Relaxed structures: Cu(111) on W-ended WC(0001) (tungsten carbide structure)

The metal film is strained to fit the substrate, and the learned potential PET-MAD placed it. DFT then relaxed the substrate's upper half and the film's two nearest planes, with the rest of the film rigid.

The substrate's slab alone (21 C and 21 W atoms), relaxed in r2SCAN+rVV10:
42
Lattice="-7.2667 2.5173 0 -5.8134 -5.0345 0 0 0 26.2409" pbc="T T F"
C -7.273 -4.195 5.5
C -11.633 -1.677 5.5
C -8.727 -1.677 5.5
C -5.82 -1.677 5.5
C -2.913 -1.677 5.5
C -7.273 0.84 5.5
C -4.367 0.84 5.5
W -10.177 -2.516 6.59
W -7.27 -2.516 6.59
W -4.363 -2.516 6.59
W -8.723 0.001 6.59
W -5.817 0.001 6.59
W -2.91 0.001 6.59
W -0.003 0.001 6.59
C -7.267 -4.196 8.089
C -11.627 -1.678 8.089
C -8.72 -1.678 8.089
C -5.813 -1.678 8.089
C -2.907 -1.678 8.089
C -7.267 0.839 8.089
C -4.36 0.839 8.089
W -10.175 -2.518 9.461
W -7.268 -2.518 9.461
W -4.362 -2.518 9.461
W -8.722 -0.001 9.461
W -5.815 -0.001 9.461
W -2.908 -0.001 9.461
W -0.002 -0.001 9.461
C -7.268 -4.196 10.905
C -11.628 -1.679 10.905
C -8.721 -1.679 10.905
C -5.815 -1.679 10.905
C -2.908 -1.679 10.905
C -7.268 0.839 10.905
C -4.361 0.839 10.905
W -10.175 -2.519 12.26
W -7.269 -2.519 12.26
W -4.362 -2.519 12.26
W -8.722 -0.001 12.26
W -5.815 -0.001 12.26
W -2.909 -0.001 12.26
W -0.002 -0.001 12.26

The strained film alone (36 Cu atoms), relaxed in r2SCAN+rVV10:
36
Lattice="-7.2667 2.5173 0 -5.8134 -5.0345 0 0 0 26.2409" pbc="T T F"
Cu -7.965 -4.19 14.657
Cu -10.387 -3.351 14.657
Cu -12.81 -2.512 14.657
Cu -6.027 -2.512 14.657
Cu -8.45 -1.673 14.657
Cu -10.872 -0.833 14.657
Cu -4.09 -0.834 14.657
Cu -6.512 0.006 14.657
Cu -8.934 0.845 14.657
Cu -5.059 -3.63 16.67
Cu -7.481 -2.791 16.67
Cu -9.903 -1.952 16.67
Cu -3.121 -1.952 16.67
Cu -5.543 -1.113 16.67
Cu -7.966 -0.274 16.67
Cu -1.183 -0.274 16.67
Cu -3.606 0.565 16.67
Cu -6.028 1.404 16.67
Cu -6.513 -3.909 18.697
Cu -8.936 -3.07 18.697
Cu -11.358 -2.231 18.697
Cu -4.576 -2.231 18.697
Cu -6.998 -1.392 18.697
Cu -9.42 -0.553 18.697
Cu -2.638 -0.553 18.697
Cu -5.06 0.286 18.697
Cu -7.482 1.125 18.697
Cu -7.967 -4.189 20.753
Cu -10.389 -3.35 20.753
Cu -12.811 -2.511 20.753
Cu -6.029 -2.511 20.753
Cu -8.451 -1.672 20.753
Cu -10.874 -0.833 20.753
Cu -4.091 -0.833 20.753
Cu -6.513 0.006 20.753
Cu -8.936 0.845 20.753
